Relaxed surfaces of Li2P12Ga9Sn3Na (P3m1)

Miller indices refer to the conventional cell with roughly a = 3.8 Å, c = 45.2 Å. A slab's termination, or an adsorbate's site, needn't be the most stable one. Unless it was free, the lattice is the bulk crystal's, which may come from another functional.

A (0001) slab (9 Ga, 2 Li, 1 Na, 12 P and 3 Sn atoms), relaxed in r2SCAN+rVV10 with the first 21 atoms held:
27
Lattice="3.8402 0 0 -1.9201 3.3257 0 0 0 57.4938" pbc="T T F"
P 1.92 1.109 12.127
Ga 0 0 12.894
P 0 0 15.266
Ga 0 2.217 16.046
Sn 0 2.217 18.711
P 0 0 19.922
Li 0 0 22.419
P 0 2.217 23.884
Ga 1.92 1.109 24.769
P 1.92 1.109 27.136
Ga 0 0 27.903
P 0 0 30.278
Ga 0 2.217 31.059
Sn 0 2.217 33.72
P 1.92 1.109 34.963
Na 0 0 37.232
P 0 2.217 39.064
Ga 1.92 1.109 39.923
P 1.92 1.109 42.289
Ga 0 0 43.056
P 0 0 45.429
Li 0 0 7.678
P 0 2.217 8.865
Ga 1.92 1.109 9.792
Ga 0 2.217 46.201
Sn 0 2.217 48.865
P 0 0 50.032

A (0001) slab (9 Ga, 2 Li, 1 Na, 12 P and 3 Sn atoms), relaxed in r2SCAN+rVV10 with the first 21 atoms held:
27
Lattice="3.8402 0 0 -1.9201 3.3257 0 0 0 57.4938" pbc="T T F"
P 1.92 1.109 12.127
Ga 0 0 12.894
P 0 0 15.266
Ga 0 2.217 16.046
Sn 0 2.217 18.711
P 0 0 19.922
Li 0 0 22.419
P 0 2.217 23.884
Ga 1.92 1.109 24.769
P 1.92 1.109 27.136
Ga 0 0 27.903
P 0 0 30.278
Ga 0 2.217 31.059
Sn 0 2.217 33.72
P 1.92 1.109 34.963
Na 0 0 37.232
P 0 2.217 39.064
Ga 1.92 1.109 39.923
P 1.92 1.109 42.289
Ga 0 0 43.056
P 0 0 45.429
Li 0 0 7.577
P 0 2.217 8.852
Ga 1.92 1.109 9.783
Ga 0 2.217 46.202
Sn 0 2.217 48.868
P 0 0 50.036

A (11-20) slab (54 Ga, 12 Li, 6 Na, 72 P and 18 Sn atoms), relaxed in r2SCAN+rVV10:
162
Lattice="6.6515 0 0 0 45.1698 0 0 0 24.4205" pbc="T T F"
P 4.34 4.762 7.2
P 6.511 7.832 7.168
P 6.517 12.54 7.165
P 4.407 19.815 7.197
P 6.576 22.913 7.169
P 4.277 34.914 7.203
P 6.455 37.962 7.171
P 6.462 42.672 7.175
P 4.621 27.566 7.262
P 2.268 1.432 7.435
P 2.322 16.491 7.414
Na 0.007 29.783 7.35
P 2.179 31.629 7.378
Sn 2.542 26.304 7.46
Sn 1.879 11.302 7.682
Li 0.482 14.878 7.749
Sn 1.819 41.432 7.693
Ga 6.367 5.616 7.847
Ga 6.432 20.679 7.846
Ga 1.948 23.701 7.831
Li 0.407 45.015 7.768
Ga 4.181 2.554 7.886
Ga 1.836 8.639 7.924
Ga 4.241 17.595 7.875
Ga 4.106 32.708 7.899
Ga 6.311 35.744 7.856
Ga 1.781 38.762 7.928
Na 3.394 29.637 9.129
Li 3.411 0.051 9.236
Ga 5.613 8.653 9.224
Sn 5.601 11.323 9.179
Li 3.466 15.084 9.188
Ga 3.44 20.465 9.248
Ga 5.663 23.667 9.244
Sn 5.582 26.31 9.199
P 1.172 27.531 9.23
Ga 5.556 38.78 9.228
Sn 5.541 41.45 9.185
P 5.637 1.441 9.336
Ga 1.207 2.324 9.304
Ga 3.389 5.445 9.254
P 3.377 12.557 9.26
P 5.695 16.476 9.323
Ga 1.265 17.354 9.292
P 5.556 31.594 9.338
Ga 1.131 32.428 9.31
Ga 3.329 35.571 9.269
P 3.321 42.69 9.263
P 1.165 4.695 9.38
P 3.401 7.815 9.381
P 1.217 19.729 9.375
P 3.444 22.843 9.366
P 1.108 34.81 9.378
P 3.344 37.943 9.387
P 4.478 4.705 11.218
P 0.03 7.872 11.21
Sn 2.262 11.341 11.246
P 0.018 12.511 11.201
P 4.528 19.728 11.213
P 0.075 22.878 11.219
Sn 2.283 26.319 11.222
P 4.522 27.513 11.225
P 2.221 31.57 11.25
P 4.419 34.82 11.224
P 6.625 37.993 11.21
Sn 2.204 41.469 11.249
P 6.613 42.644 11.202
Li 0.065 0.012 11.312
P 2.284 1.454 11.266
Ga 4.506 2.328 11.27
Ga 0.042 5.49 11.298
Ga 2.254 8.663 11.293
Li 0.118 15.043 11.309
P 2.335 16.491 11.261
Ga 4.563 17.344 11.262
Ga 0.093 20.497 11.299
Ga 2.294 23.657 11.284
Na 0.035 29.664 11.266
Ga 4.426 32.433 11.287
Ga 6.633 35.606 11.296
Ga 2.195 38.788 11.298
Li 3.39 0.012 13.108
Ga 3.368 5.49 13.123
Ga 5.58 8.663 13.128
Li 3.444 15.043 13.111
Ga 3.419 20.497 13.122
Ga 5.62 23.657 13.137
Ga 1.1 32.433 13.133
Ga 3.307 35.606 13.124
Ga 5.52 38.788 13.123
P 5.61 1.454 13.155
Ga 1.18 2.328 13.15
P 1.152 4.705 13.203
P 3.356 7.872 13.21
Sn 5.588 11.341 13.175
P 3.343 12.511 13.22
P 5.661 16.491 13.159
Ga 1.237 17.344 13.159
P 1.202 19.728 13.208
P 3.4 22.878 13.201
Sn 5.608 26.319 13.199
P 1.196 27.513 13.196
Na 3.361 29.664 13.154
P 5.547 31.57 13.171
P 1.093 34.82 13.197
P 3.299 37.993 13.211
Sn 5.529 41.469 13.172
P 3.287 42.644 13.218
P 4.491 4.695 15.04
P 0.076 7.815 15.04
P 4.542 19.729 15.046
P 4.434 34.81 15.043
P 0.018 37.943 15.034
P 2.312 1.441 15.084
Ga 4.533 2.324 15.117
P 2.369 16.476 15.098
Ga 4.59 17.354 15.128
P 0.118 22.843 15.055
P 2.23 31.594 15.082
Ga 4.456 32.428 15.111
Li 0.085 0.051 15.184
Ga 0.063 5.445 15.166
Ga 2.288 8.653 15.197
Sn 2.275 11.323 15.242
P 0.051 12.557 15.161
Li 0.14 15.084 15.233
Ga 0.114 20.465 15.172
Ga 2.337 23.667 15.176
Sn 2.256 26.31 15.222
P 4.497 27.531 15.191
Ga 0.003 35.571 15.152
Ga 2.231 38.78 15.192
Sn 2.215 41.45 15.235
P 6.647 42.69 15.158
Na 0.069 29.637 15.291
Ga 0.855 2.554 16.534
Ga 5.161 8.639 16.496
Ga 0.916 17.595 16.545
Ga 0.781 32.708 16.522
Ga 5.107 38.762 16.493
Ga 3.041 5.616 16.574
Ga 3.107 20.679 16.575
Ga 5.274 23.701 16.589
Ga 2.985 35.744 16.565
Sn 5.204 11.302 16.739
Li 3.808 14.878 16.671
Sn 5.145 41.432 16.728
Li 3.733 45.015 16.652
P 5.593 1.432 16.986
P 5.647 16.491 17.006
Sn 5.868 26.304 16.96
P 5.505 31.629 17.042
Na 3.333 29.783 17.07
P 1.015 4.762 17.22
P 1.082 19.815 17.224
P 1.295 27.566 17.158
P 0.951 34.914 17.218
P 3.13 37.962 17.249
P 3.136 42.672 17.246
P 3.186 7.832 17.253
P 3.191 12.54 17.255
P 3.25 22.913 17.251

A (11-21) slab (54 Ga, 12 Li, 6 Na, 72 P and 18 Sn atoms), relaxed in r2SCAN+rVV10 with the first 60 atoms held:
162
Lattice="6.6515 0 0 3.3257 45.2106 0 0 0 26.2339" pbc="T T F"
Ga 2.217 23.463 10.985
Sn 2.217 26.121 11.098
P 4.434 27.363 11.15
Na 6.651 29.63 11.247
P 8.869 31.46 11.325
Ga 4.434 32.319 11.361
P 4.434 34.682 11.462
Ga 6.651 35.449 11.494
P 6.651 37.819 11.595
Ga 8.869 38.598 11.628
Sn 8.869 41.26 11.741
P 6.651 42.47 11.793
Li 6.651 44.964 11.899
P 5.543 1.216 11.961
Ga 1.109 2.101 11.998
P 1.109 4.466 12.099
Ga 3.326 5.232 12.131
P 3.326 7.603 12.232
Ga 5.543 8.381 12.265
Sn 5.543 11.044 12.379
P 3.326 12.254 12.43
Li 3.326 14.748 12.536
P 5.543 16.212 12.598
Ga 7.76 17.097 12.636
P 7.76 19.462 12.736
Ga 3.326 20.228 12.769
P 3.326 22.6 12.87
Ga 5.543 23.381 12.903
Sn 5.543 26.04 13.016
P 7.76 27.282 13.069
Na 3.326 29.549 13.165
P 5.543 31.378 13.243
Ga 7.76 32.237 13.279
P 7.76 34.601 13.38
Ga 3.326 35.367 13.412
P 3.326 37.738 13.513
Ga 5.543 38.516 13.546
Sn 5.543 41.178 13.659
P 3.326 42.389 13.711
Li 3.326 44.882 13.817
P 2.217 1.135 13.879
Ga 4.434 2.02 13.917
P 4.434 4.384 14.017
Ga 6.651 5.15 14.05
P 6.651 7.521 14.151
Ga 2.217 8.3 14.184
Sn 2.217 10.962 14.297
P 6.651 12.173 14.348
Li 6.651 14.667 14.454
P 2.217 16.13 14.517
Ga 4.434 17.015 14.554
P 4.434 19.38 14.655
Ga 6.651 20.147 14.687
P 6.651 22.519 14.788
Ga 2.217 23.3 14.821
Sn 2.217 25.958 14.934
P 4.434 27.2 14.987
Na 6.651 29.467 15.084
P 8.869 31.297 15.161
Ga 4.434 32.156 15.198
P 8.871 31.617 7.449
P 4.291 34.94 7.419
P 6.468 37.997 7.537
Na 6.914 29.682 7.558
P 6.471 42.665 7.738
Ga 4.124 32.702 7.992
P 5.539 1.358 8.126
P 0.969 4.691 8.059
Ga 6.327 35.745 8.091
P 3.139 7.774 8.171
Sn 8.49 41.425 8.201
Ga 8.462 38.746 8.291
P 3.151 12.456 8.38
Li 7.008 44.998 8.391
Ga 0.802 2.45 8.63
Ga 2.997 5.521 8.723
P 7.637 19.722 8.702
Sn 5.167 11.205 8.834
P 5.548 16.387 8.756
Ga 5.132 8.528 8.927
P 3.136 22.854 8.857
Li 3.699 14.797 9.008
Sn 5.7 26.258 9.234
P 7.831 27.478 9.243
Ga 7.466 17.472 9.266
Na 3.277 29.623 9.333
Ga 3.009 20.579 9.371
P 5.56 31.521 9.378
Ga 7.797 32.357 9.391
Ga 5.171 23.633 9.511
Ga 3.352 35.49 9.52
P 7.778 34.733 9.557
Ga 5.592 38.706 9.647
P 3.377 37.856 9.703
Sn 5.566 41.376 9.717
P 3.34 42.601 9.825
Li 3.344 45.135 9.888
P 2.258 1.291 10.039
Ga 4.483 2.163 10.037
P 4.454 4.529 10.199
Ga 6.684 5.272 10.152
P 6.703 7.638 10.338
Ga 2.267 8.49 10.282
Sn 2.243 11.162 10.352
P 6.665 12.382 10.462
Li 6.681 14.924 10.493
P 2.261 16.298 10.672
Ga 4.485 17.167 10.671
P 4.45 19.535 10.831
Ga 6.678 20.269 10.789
P 6.664 22.639 10.967
P 4.455 34.522 15.28
Ga 6.687 35.254 15.382
P 6.706 37.623 15.404
Ga 8.922 38.462 15.53
Sn 8.894 41.126 15.688
P 6.666 42.355 15.68
P 5.584 1.046 15.801
Li 6.669 44.883 15.833
Ga 1.157 1.915 15.877
P 1.128 4.286 15.915
Ga 3.358 5.022 16.026
P 3.377 7.396 16.041
Ga 5.592 8.239 16.17
Sn 5.569 10.907 16.327
P 3.339 12.132 16.32
P 5.588 16.055 16.444
Li 3.353 14.665 16.505
Ga 7.813 16.92 16.518
P 7.78 19.297 16.559
Ga 7.431 32.356 16.644
Ga 3.358 20.029 16.66
P 3.37 22.41 16.686
Ga 5.59 23.266 16.791
Ga 3 35.388 16.833
Ga 5.14 38.388 16.888
Sn 5.517 25.922 16.965
P 7.76 27.137 16.968
P 5.503 31.267 17.081
Sn 5.168 41.049 17.204
Ga 4.128 2.082 17.302
Na 3.462 29.305 17.261
Li 3.68 44.622 17.318
P 7.618 34.527 17.432
Ga 6.323 5.149 17.471
Ga 1.807 8.162 17.522
P 3.144 37.583 17.578
P 2.214 0.951 17.712
Sn 1.84 10.822 17.842
P 3.145 42.241 17.769
Ga 4.136 17.099 17.945
Li 7.023 14.413 17.968
P 4.294 4.267 18.061
Ga 6.331 20.189 18.109
P 6.465 7.346 18.212
Ga 1.851 23.176 18.244
P 6.475 12.028 18.402
P 2.22 15.974 18.359
Sn 2.53 25.752 18.526
P 4.304 19.295 18.697
P 6.467 22.401 18.852
P 4.493 27.081 18.956

A (11-21) slab (54 Ga, 12 Li, 6 Na, 72 P and 18 Sn atoms), relaxed in r2SCAN+rVV10 with the first 60 atoms held:
162
Lattice="6.6515 0 0 3.3257 45.2106 0 0 0 26.2339" pbc="T T F"
Ga 2.217 23.463 10.985
Sn 2.217 26.121 11.098
P 4.434 27.363 11.15
Na 6.651 29.63 11.247
P 8.869 31.46 11.325
Ga 4.434 32.319 11.361
P 4.434 34.682 11.462
Ga 6.651 35.449 11.494
P 6.651 37.819 11.595
Ga 8.869 38.598 11.628
Sn 8.869 41.26 11.741
P 6.651 42.47 11.793
Li 6.651 44.964 11.899
P 5.543 1.216 11.961
Ga 1.109 2.101 11.998
P 1.109 4.466 12.099
Ga 3.326 5.232 12.131
P 3.326 7.603 12.232
Ga 5.543 8.381 12.265
Sn 5.543 11.044 12.379
P 3.326 12.254 12.43
Li 3.326 14.748 12.536
P 5.543 16.212 12.598
Ga 7.76 17.097 12.636
P 7.76 19.462 12.736
Ga 3.326 20.228 12.769
P 3.326 22.6 12.87
Ga 5.543 23.381 12.903
Sn 5.543 26.04 13.016
P 7.76 27.282 13.069
Na 3.326 29.549 13.165
P 5.543 31.378 13.243
Ga 7.76 32.237 13.279
P 7.76 34.601 13.38
Ga 3.326 35.367 13.412
P 3.326 37.738 13.513
Ga 5.543 38.516 13.546
Sn 5.543 41.178 13.659
P 3.326 42.389 13.711
Li 3.326 44.882 13.817
P 2.217 1.135 13.879
Ga 4.434 2.02 13.917
P 4.434 4.384 14.017
Ga 6.651 5.15 14.05
P 6.651 7.521 14.151
Ga 2.217 8.3 14.184
Sn 2.217 10.962 14.297
P 6.651 12.173 14.348
Li 6.651 14.667 14.454
P 2.217 16.13 14.517
Ga 4.434 17.015 14.554
P 4.434 19.38 14.655
Ga 6.651 20.147 14.687
P 6.651 22.519 14.788
Ga 2.217 23.3 14.821
Sn 2.217 25.958 14.934
P 4.434 27.2 14.987
Na 6.651 29.467 15.084
P 8.869 31.297 15.161
Ga 4.434 32.156 15.198
P 4.288 34.942 7.419
P 8.875 31.606 7.468
P 6.467 38 7.536
Na 6.92 29.631 7.571
P 6.469 42.659 7.732
Ga 4.126 32.707 7.996
P 5.545 1.357 8.135
P 0.97 4.695 8.059
Ga 6.324 35.75 8.09
P 3.14 7.778 8.171
Sn 8.497 41.424 8.188
Ga 8.461 38.753 8.292
P 3.15 12.454 8.374
Li 7.004 44.99 8.389
Ga 0.805 2.457 8.634
Ga 2.999 5.528 8.722
P 7.643 19.733 8.706
Sn 5.174 11.208 8.823
P 5.559 16.387 8.769
Ga 5.132 8.539 8.929
P 3.144 22.866 8.864
Li 3.695 14.795 9.013
Sn 5.619 26.341 9.109
Ga 7.473 17.49 9.274
P 7.825 27.469 9.258
Na 3.282 29.57 9.34
Ga 3.015 20.599 9.372
P 5.556 31.518 9.376
Ga 7.791 32.36 9.4
Ga 5.175 23.707 9.497
Ga 3.351 35.494 9.522
P 7.777 34.735 9.555
Ga 5.592 38.709 9.648
P 3.376 37.859 9.702
Sn 5.569 41.378 9.715
P 3.338 42.595 9.827
Li 3.349 45.122 9.899
P 2.258 1.291 10.04
Ga 4.481 2.168 10.041
P 4.455 4.532 10.198
Ga 6.684 5.278 10.152
P 6.702 7.642 10.336
Ga 2.267 8.494 10.282
Sn 2.247 11.166 10.349
P 6.664 12.378 10.465
Li 6.69 14.916 10.51
P 2.263 16.299 10.674
Ga 4.485 17.178 10.676
P 4.454 19.543 10.831
Ga 6.678 20.293 10.79
P 6.656 22.662 10.958
P 4.454 34.522 15.282
Ga 6.686 35.258 15.381
P 6.705 37.626 15.405
Ga 8.922 38.464 15.53
Sn 8.897 41.128 15.69
P 6.664 42.348 15.678
P 5.584 1.046 15.799
Li 6.675 44.872 15.822
Ga 1.155 1.92 15.873
P 1.129 4.289 15.917
Ga 3.359 5.028 16.026
P 3.377 7.399 16.043
Ga 5.593 8.243 16.169
Sn 5.573 10.91 16.329
P 3.338 12.127 16.317
P 5.588 16.053 16.442
Li 3.358 14.657 16.488
Ga 7.811 16.925 16.514
P 7.781 19.298 16.561
Ga 7.435 32.36 16.643
Ga 3.359 20.031 16.66
P 3.371 22.409 16.688
Ga 5.59 23.266 16.79
Ga 3 35.393 16.833
Ga 5.139 38.395 16.888
Sn 5.512 25.923 16.963
P 7.755 27.139 16.968
P 5.504 31.269 17.082
Sn 5.174 41.047 17.219
Ga 4.131 2.09 17.299
Na 3.472 29.281 17.268
Li 3.676 44.614 17.318
P 7.617 34.53 17.431
Ga 6.325 5.156 17.473
Ga 1.807 8.173 17.522
P 3.144 37.585 17.578
P 2.22 0.95 17.703
P 3.143 42.235 17.774
Sn 1.847 10.823 17.855
Ga 4.14 17.105 17.941
Li 7.019 14.404 17.964
P 4.296 4.27 18.062
Ga 6.333 20.193 18.112
P 6.466 7.351 18.212
Ga 1.852 23.18 18.241
P 2.226 15.97 18.349
P 6.472 12.021 18.41
Sn 2.519 25.758 18.531
P 4.306 19.295 18.698
P 6.468 22.404 18.853
P 4.493 27.069 18.965
